Relaxed structures: amorphous Al72Zn12B11Ba5 oxide

A learned potential made each cell by melting and quenching, and DFT then relaxed it at 0 K.

A cell of the glass, with its volume free (Al30B4Ba2O58Zn5), relaxed in r2SCAN+rVV10:
99
Lattice="10.3661 0 0 0 10.3661 0 0 0 10.3661" pbc="T T T"
O 4.513 0.465 0.093
O 1.673 1.339 0.126
B 7.941 8.793 0.182
O 7.424 10.182 0.168
O 7.088 3.858 0.436
O 3.346 4.983 0.415
Al 6.155 6.983 0.375
Al 8.092 2.39 0.619
Al 2.999 6.791 0.622
O 2.025 9.359 0.607
O 9.793 2.796 0.658
Al 0.392 8.551 0.936
B 1.719 0.397 1.201
O 0.198 5.144 1.382
O 7.304 6.012 1.417
O 4.711 7.214 1.388
B 7.431 4.644 1.507
O 7.484 8.393 1.569
Al 4.457 0.977 1.837
O 0.42 10.32 1.775
Al 3.444 4.071 1.943
O 7.607 1.667 2.109
O 2.748 0.688 2.21
O 4.658 2.734 2.211
O 10.025 7.524 2.196
Al 0.227 3.592 2.267
O 2.466 6.561 2.341
Al 8.329 7.142 2.422
Zn 7.268 10.176 2.404
O 1.969 3.317 2.473
O 7.969 4.163 2.637
Al 0.79 6.272 2.782
O 5.377 10.199 2.802
Al 4.176 6.919 3.054
O 4.331 5.052 3.194
Al 10.254 0.523 3.316
O 9.888 2.257 3.329
Al 8.047 2.632 3.566
O 8.829 9.944 3.642
O 0.274 4.898 3.788
Zn 2.572 1.844 3.857
Al 5.113 3.521 3.948
O 3.44 8.393 3.875
O 8.252 6.789 4.144
O 5.62 7.44 4.139
Al 5.062 9.221 4.257
O 0.908 7.39 4.422
O 1.216 0.209 4.513
O 6.405 2.341 4.463
Al 1.963 8.853 4.735
O 3.783 2.884 4.905
O 8.54 3.486 5.126
Al 6.719 6.456 5.097
O 6.038 4.789 5.173
Al 9.7 7.109 5.196
Al 10.084 4.21 5.289
Al 8.446 9.797 5.33
O 4.287 0.049 5.357
O 6.685 9.799 5.355
Ba 2.727 5.129 5.545
Al 5.814 0.949 5.916
O 1.034 3.292 5.933
O 9.168 0.85 6.05
Al 7.046 3.561 6.028
Zn 0.575 1.521 6.106
O 9.354 8.531 6.093
O 9.761 5.685 6.261
O 2.323 8.821 6.431
O 7.324 6.842 6.729
O 6.944 2.011 6.828
Al 3.837 9.626 6.954
O 4.882 8.152 7.275
O 5.171 0.5 7.575
Al 8.48 1.486 7.575
O 7.485 4.314 7.606
Al 8.491 5.757 7.587
Zn 6.805 8.486 7.718
O 3.325 5.545 7.961
Ba 0.384 9.116 8.142
O 7.91 10.166 8.167
O 10.153 1.717 8.254
O 2.983 0.018 8.439
Al 4.417 6.848 8.358
Al 4.288 1.283 8.85
O 4.287 3.03 8.941
Zn 6.163 4.149 9.039
O 9.406 5.945 9.014
Al 3.062 4.303 9.168
O 7.693 1.784 9.344
O 1.297 4.029 9.349
B 7.589 0.399 9.358
O 5.596 5.982 9.359
O 3.643 7.834 9.601
Al 0.554 2.405 9.702
O 7.1 8.014 9.652
Al 3.385 9.519 9.929
Al 0.35 5.528 10.037
O 1.269 7.048 10.343
O 9.345 8.771 10.292

A cell of the glass, with its volume free (Al29B5Ba2O58Zn5), relaxed in r2SCAN+rVV10:
99
Lattice="10.3921 0 0 0 10.3921 0 0 0 10.3921" pbc="T T T"
O 7.572 4.332 0.344
Al 3.054 5.205 0.269
Al 7.201 9.315 0.287
O 6.649 7.702 0.409
O 4.676 5.754 0.477
Zn 4.265 9.844 0.501
Al 2.408 1.856 0.591
Al 2.42 8.009 0.705
O 8.855 9.82 0.706
O 6.087 0.084 0.859
O 1.069 8.994 0.923
Al 5.518 1.723 1.101
O 2.146 6.364 1.246
O 3.878 1.206 1.326
Al 5.417 7.025 1.467
Zn 0.365 3.495 1.732
O 3.944 8.23 1.778
O 9.049 2.597 1.891
O 10.383 5.336 1.931
Al 10.055 9.179 1.906
O 1.491 1.965 2.036
Al 7.717 3.728 1.965
O 6.329 2.649 2.328
O 9.287 7.727 2.481
Al 1.53 5.798 2.847
O 2.244 4.231 3.014
O 7.943 5.144 3.086
Al 9.374 6.153 3.116
O 5.988 7.124 3.164
O 10.179 10.333 3.213
Al 9.472 1.579 3.273
O 5.214 4.68 3.384
Al 3.507 8.185 3.516
Al 2.044 2.46 3.697
O 1.883 8.739 3.839
O 3.86 2.636 3.91
O 3 6.45 3.891
Al 5.66 2.909 4.015
Al 3.631 4.65 4.046
O 7.987 1.303 4.086
O 0.251 2.623 4.113
Al 6.51 5.593 4.115
O 0.342 5.904 4.374
O 4.507 9.199 4.502
Zn 6.269 8.5 4.647
Al 0.779 9.943 4.68
Zn 3.868 0.593 4.824
O 1.988 0.919 4.835
O 6.779 3.933 5.083
O 5.585 1.465 5.193
Zn 1.734 7.328 5.319
Al 8.269 0.569 5.598
O 2.014 3.403 5.65
O 6.684 6.668 5.591
O 10.017 0.661 5.834
O 3.964 4.68 5.824
O 0.309 8.567 5.829
Al 0.523 2.247 5.916
Al 10.289 5.079 5.944
O 7.348 9.507 5.993
O 9.565 3.497 6.25
O 8.831 5.955 6.204
Al 7.808 3.504 6.431
B 3.103 3.805 6.38
B 5.995 1.474 6.484
B 7.751 6.671 6.502
O 7.375 1.731 6.726
O 2.694 7.173 7.176
O 1.08 5.253 7.258
O 5.121 1.244 7.48
Al 0.59 8.806 7.509
O 2.138 9.791 7.544
O 5.126 8.622 7.626
Al 6.827 8.951 7.601
O 1.056 2.278 7.686
O 3.346 3.449 7.748
O 7.592 7.329 7.701
O 7.151 4.133 7.939
Ba 5.134 5.899 8.028
B 1.691 6.411 8.01
Al 3.437 8.677 7.953
O 10.253 10.079 8.44
Al 1.376 0.755 8.505
O 0.688 7.338 8.472
Al 1.604 3.895 8.575
Al 4.236 2.136 8.657
O 7.548 9.816 8.97
O 2.373 5.622 9.058
O 2.937 1.138 9.363
O 8.651 2.081 9.43
Al 7.212 3.262 9.428
Al 9.077 0.284 9.548
O 10.387 3.839 9.564
B 9.974 2.557 9.678
O 3.374 8.533 9.713
O 5.587 2.523 9.837
O 0.417 1.493 10.046
Ba 9.11 6.368 10.032
O 2.578 3.524 10.312

A cell of the glass, with its volume free (Al30B4Ba2O58Zn5), relaxed in r2SCAN+rVV10:
99
Lattice="10.5004 0 0 0 10.5004 0 0 0 10.5004" pbc="T T T"
O 3.841 0.851 0.003
Al 0.69 8.781 0.416
O 4.874 6.309 0.533
Al 6.584 5.655 0.635
O 2.398 9.216 0.725
O 0.404 7.106 0.77
O 9.819 9.845 0.824
O 9.924 2.918 0.91
O 6.561 4.064 1.398
Al 6.293 9.729 1.443
Al 4.092 1.436 1.637
O 4.845 8.81 1.606
O 1.735 2.854 1.69
O 5.762 0.888 1.922
O 6.873 6.94 1.86
B 0.396 2.555 2.034
Zn 8.32 3.351 1.988
O 2.184 5.459 2.168
Al 5.06 7.112 2.162
O 4.125 3.107 2.301
Al 9.35 0.064 2.425
Al 1.065 6.786 2.351
Al 3.151 9.011 2.358
O 0.387 1.121 2.538
O 7.63 9.586 2.533
O 3.285 0.302 2.75
O 8.325 1.542 2.684
Al 5.568 3.931 2.848
Al 2.58 3.903 2.93
O 1.567 8.383 2.943
Al 6.769 1.182 3.339
O 10.448 3.374 3.251
O 8.196 4.88 3.349
O 5.479 5.627 3.429
O 3.937 7.629 3.446
Al 1.873 0.963 3.528
Al 7.222 6.296 3.469
O 0.074 6.393 3.752
Al 9.81 4.873 3.936
O 9.585 9.683 3.992
O 6.241 2.788 4.05
O 2.089 2.595 4.272
Al 7.892 9.152 4.383
O 3.318 4.686 4.487
O 7.589 7.467 4.631
O 6.716 0.091 4.714
Al 4.001 6.369 4.771
Zn 1.105 7.778 4.793
O 1.763 10.455 4.919
Al 0.401 2.736 5.179
Al 0.099 10.177 5.367
O 10.02 4.229 5.534
O 9.97 1.31 5.604
Al 5.996 3.042 5.794
Al 2.994 3.479 5.809
O 2.599 7.073 5.77
O 5.145 7.048 5.913
Zn 8.144 0.914 5.955
Ba 4.278 9.578 6.024
O 4.394 2.504 6.253
O 0.402 8.766 6.338
O 8.368 9.496 6.261
O 6.019 4.646 6.467
O 1.506 2.824 6.61
O 7.146 2.2 6.842
Al 6.421 6.483 7
O 3.244 4.797 7.123
Zn 9.886 5.202 7.073
Al 2.386 6.33 7.338
B 8.035 8.782 7.392
O 8.096 5.802 7.64
O 6.839 8.197 7.554
Al 4.842 4.436 7.825
O 0.62 6.489 7.767
Al 0.201 8.251 7.966
Al 1.666 1.941 8.116
O 2.863 0.534 8.197
O 9.025 8.76 8.417
O 5.621 0.456 8.516
Al 6.728 1.892 8.498
O 5.45 5.988 8.508
O 5.404 3.017 8.84
O 0.201 1.635 8.916
O 9.293 4.159 8.868
B 8.34 5.217 8.873
O 2.901 6.858 8.909
Al 4.051 1.771 8.996
O 2.783 2.968 9.018
O 4.535 8.944 9.238
O 1.141 9.102 9.176
B 5.65 9.807 9.3
Al 4.485 7.091 9.478
O 8.059 1.564 9.554
Al 2.827 9.889 9.635
Al 9.52 2.559 9.706
Zn 8.658 10.13 9.827
O 7.841 5.647 10.021
Ba 1.476 4.849 10.246
O 6.67 9.613 10.202

A cell of the glass, with its volume free (Al29B5Ba2O58Zn5), relaxed in r2SCAN+rVV10:
99
Lattice="10.3296 0 0 0 10.3296 0 0 0 10.3296" pbc="T T T"
O 3.929 0.656 0.062
Zn 7.352 9.831 0.339
O 9.015 5.236 0.356
O 9.224 9.531 0.43
Zn 10.089 0.93 0.485
O 2.581 9.217 0.629
Al 8.248 3.659 0.735
O 2.388 3.958 0.703
Al 5.458 5.003 0.739
O 4.797 6.708 0.721
B 5.827 7.641 0.787
O 6.486 1.097 1.058
B 3.389 10.229 1.077
O 7.16 7.048 1.151
O 10.207 7.5 1.171
O 9.206 2.374 1.38
O 6.8 4.179 1.624
Al 8.843 6.47 1.698
Ba 2.284 6.895 1.818
B 3.071 3.884 1.869
O 5.661 8.641 1.931
O 4.141 4.777 2.087
O 3.483 0.171 2.383
O 0.526 0.541 2.447
Al 9.658 9.127 2.386
O 8.37 0.096 2.731
Al 6.967 1.127 2.76
O 2.776 3.128 2.939
O 8.896 5.015 2.868
Al 6.833 7.597 3.023
O 8.587 7.751 3.05
Al 9.507 1.616 3.066
B 10.124 4.683 3.445
Al 4.853 9.506 3.356
Al 1.936 10.151 3.447
O 7.762 2.534 3.543
Al 7.133 4.3 3.482
O 6.282 5.971 3.509
O 0.812 8.703 3.452
O 5.609 0.701 3.725
O 0.067 3.304 3.652
O 0.724 5.609 3.746
Al 4.709 5.197 3.836
Zn 4.281 2.046 4.148
O 5.442 3.668 4.193
O 3.369 8.971 4.151
Al 1.681 2.871 4.284
O 6.068 8.459 4.392
O 2.268 1.212 4.503
O 3.691 6.224 4.774
Zn 0.407 7.346 4.76
O 9.389 1.206 4.861
O 7.893 4.413 5.208
Al 8.351 2.661 5.307
Al 3.453 7.831 5.447
O 2.245 3.527 5.775
O 9.258 7 5.966
Al 6.256 8.138 6.084
O 1.893 7.895 6.243
O 4.455 1.871 6.252
O 6.884 1.919 6.283
Al 8.242 5.63 6.392
Al 10.07 1.013 6.49
B 5.606 2.558 6.521
O 9.653 2.873 6.54
O 10.124 9.508 6.507
O 4.659 8.14 6.73
Al 2.732 2.158 6.807
O 7.366 9.324 6.846
O 1.44 0.939 6.974
O 6.926 6.748 7.014
Al 8.936 8.381 7.021
O 5.662 3.729 7.216
Al 1.494 9.39 7.187
Ba 2.757 5.44 7.398
Al 7.29 0.653 7.505
O 8.784 4.926 7.904
O 8.906 1.108 8.005
O 3.092 9.799 8.059
Al 9.159 2.995 8.202
O 2.869 3.006 8.341
Zn 4.845 9.316 8.426
O 6.026 0.689 8.716
O 8.704 7.747 8.718
Al 6.31 3.927 8.791
Al 7.072 7.006 8.851
O 0.83 9.207 8.879
O 0.237 3.614 9.156
Al 9.951 5.293 9.212
O 0.775 6.55 9.169
O 7.766 3.093 9.38
O 6.319 5.533 9.415
Al 2.187 10.177 9.5
Al 1.805 2.958 9.694
O 6.128 8.347 9.733
Al 10.176 8.082 9.791
O 1.408 1.313 10.022
Al 5.379 1.608 10.141
O 5.173 3.369 10.054

A cell of the glass, with its volume free (Al31B5Ba2O61Zn5), relaxed in r2SCAN+rVV10:
104
Lattice="10.6959 0 0 0 10.6959 0 0 0 10.6959" pbc="T T T"
Al 3.421 1.178 0.042
O 0.847 4.32 0.133
Al 6.602 9.126 0.22
O 7.285 2.048 0.283
B 5.83 2.218 0.402
Al 9.821 4.654 0.373
Al 0.814 2.493 0.591
O 9.815 6.448 0.61
O 2.669 2.618 0.784
O 0.661 0.762 1.145
O 7.965 4.771 1.077
Al 8.082 6.506 1.077
O 8.12 10.096 1.056
Al 0.237 7.697 1.226
O 9.821 3.004 1.267
O 3.497 5.111 1.321
O 3.539 0.113 1.446
O 3.642 7.852 1.423
O 5.418 2.892 1.486
Al 8.042 3.079 1.538
O 6.237 9.003 1.998
Al 4.5 9.325 1.951
Al 3.753 3.47 2.153
O 10.085 8.908 2.253
Al 3.103 6.507 2.359
O 1.295 6.725 2.359
Al 8.059 9.05 2.521
Al 0.117 10.509 2.456
O 8.106 7.195 2.716
O 2.023 4.12 3.094
Al 3.027 0.373 3.176
O 7.948 2.727 3.224
O 9.924 5.029 3.33
O 9.607 0.668 3.456
O 3.015 2.097 3.458
Al 0.909 5.43 3.535
Zn 9.847 2.891 3.626
O 4.78 4.09 3.572
O 4.152 9.822 3.621
O 1.43 10.445 3.625
Zn 6.558 3.793 3.805
Al 8.74 6.113 4.024
O 3.515 6.444 4.038
B 2.156 3.071 4.1
O 8.273 9.597 4.308
B 9.292 10.55 4.487
O 0.803 2.789 4.657
O 7.58 5.092 4.841
Al 4.023 4.996 4.851
O 1.029 5.563 5.313
O 9.473 7.182 5.315
O 2.873 3.709 5.356
Al 1.2 10.054 5.364
O 6.749 7.565 5.533
O 1.419 8.363 5.518
O 10.086 10.441 5.616
Al 8.226 8.407 5.728
Ba 4.145 8.477 5.747
Al 0.453 7.075 6.029
Al 1.236 3.822 6.123
Al 6.685 5.926 6.103
O 2.524 0.129 6.175
O 5.087 5.254 6.217
O 7.701 0.703 6.978
B 8.192 1.949 7.217
O 9.574 1.921 7.279
O 1.615 2.407 7.325
O 8.369 9.144 7.299
O 7.413 3.028 7.444
O 0.102 4.352 7.378
O 5.106 0.092 7.522
Ba 4.584 2.56 7.453
Al 9.519 10.619 7.52
Al 1.918 0.678 7.719
O 7.611 5.842 7.695
O 0.339 7.157 7.824
Al 6.73 10.033 7.787
O 0.559 10.268 7.934
O 5.698 8.539 7.986
Al 0.096 2.819 8.233
Zn 9.759 5.774 8.154
Al 7.533 4.298 8.623
O 3.033 8.48 8.748
Zn 6.547 7.117 8.848
Al 4.34 9.757 8.768
Al 1.389 7.866 9.082
O 2.998 0.439 9.159
O 9.271 0.337 9.275
O 3.608 4.342 9.342
O 5.963 4.277 9.318
O 9.11 4.353 9.417
B 4.806 4.993 9.486
O 0.597 1.985 9.635
O 6.856 10.269 9.56
O 4.895 6.347 9.732
Zn 0.311 10.591 10.036
O 2.186 6.608 10.131
O 5.044 1.621 10.195
Al 3.743 7.61 10.292
Al 8.045 0.499 10.414
O 4.822 9.124 10.446
O 0.665 8.678 10.487
Al 2.463 4.907 10.572
O 7.314 7.525 10.603

A cell of the glass, with its volume free (Al30B4Ba2O58Zn5), relaxed in r2SCAN+rVV10:
99
Lattice="10.4842 0 0 0 10.4842 0 0 0 10.4842" pbc="T T T"
Al 10.345 10.128 0.184
O 0.923 6.924 0.388
Zn 0.143 5.084 0.458
O 1.53 9.927 0.479
O 6.974 3.662 0.591
O 7.547 6.433 0.717
Al 6.61 7.921 0.738
B 9.575 2.15 0.938
O 2.283 2.57 0.885
O 4.166 4.756 1.143
O 5.038 7.248 1.139
O 6.779 9.749 1.104
O 10.187 3.269 1.405
Al 3.842 3.139 1.541
O 9.609 9.17 1.491
O 8.511 1.549 1.567
Al 6.964 2.546 1.841
Al 0.15 7.676 1.762
O 5.215 2.08 2.123
Al 4.955 5.872 2.228
O 9.66 6.278 2.331
Ba 3.606 9.046 2.298
Al 1.346 3.024 2.443
Al 8.058 9.613 2.363
Al 7.895 6.406 2.551
O 7.385 8.035 2.678
O 1.136 4.757 2.765
O 6.469 5.318 2.941
O 1.289 7.926 3.08
O 3.114 3.073 3.199
O 0.497 1.68 3.3
Zn 2.277 6.074 3.43
O 7.61 2.923 3.492
Al 4.222 1.751 3.645
O 3.033 0.512 3.694
O 4.076 6.37 3.684
O 8.487 0.122 3.755
Al 9.157 1.963 3.776
Al 10.159 5.237 3.798
Al 7.227 4.457 4.289
O 8.429 5.792 4.373
Al 1.535 0.786 4.466
O 9.929 3.625 4.515
O 4.937 9.018 4.51
Al 0.693 8.16 4.769
O 0.603 6.284 4.909
O 0.555 9.923 4.868
O 5.262 1.442 4.987
Zn 4.991 7.263 5.245
O 9.383 8.267 5.242
Al 9.301 10.101 5.313
O 9.35 1.505 5.536
Al 5.172 10.266 5.675
O 6.387 4.345 5.797
Al 0.277 2.901 5.947
O 1.611 1.696 5.983
O 1.973 7.924 6.044
Al 8.558 6.955 6.065
O 1.397 4.272 6.336
Zn 5.479 2.786 6.357
Al 1.531 6.193 6.434
O 6.753 6.908 6.352
B 2.77 4.282 6.586
O 3.553 10.397 6.588
O 3.219 5.567 6.691
O 3.533 3.196 6.764
O 6.449 9.883 6.78
O 8.781 5.417 7.008
Al 3.134 8.761 7.064
Al 3.07 1.509 7.236
Al 8.765 1.652 7.219
Al 7.009 5.277 7.16
O 9.149 10.354 7.247
O 4.625 7.871 7.256
O 7.147 2.207 7.471
O 9.896 2.971 7.531
Al 6.406 8.333 7.593
O 8.39 8.132 7.683
O 0.586 6.279 7.893
O 4.915 1.645 8.005
B 9.087 9.227 8.07
Al 10.114 4.714 8.23
B 6.238 1.54 8.322
O 2.386 8.792 8.655
O 2.205 1.264 8.819
O 6.377 5.257 8.755
Zn 0.768 7.716 9.131
O 9.854 9.239 9.219
O 1.069 4.054 9.326
O 6.793 0.929 9.39
Ba 3.917 6.171 9.362
O 6.289 8.479 9.436
O 9.132 4.905 9.662
Al 2.674 10.205 9.695
Al 1.334 2.435 9.862
Al 7.469 5.005 10.141
Al 5.916 10.126 10.092
O 10.251 1.449 10.392
O 4.236 10.256 10.384
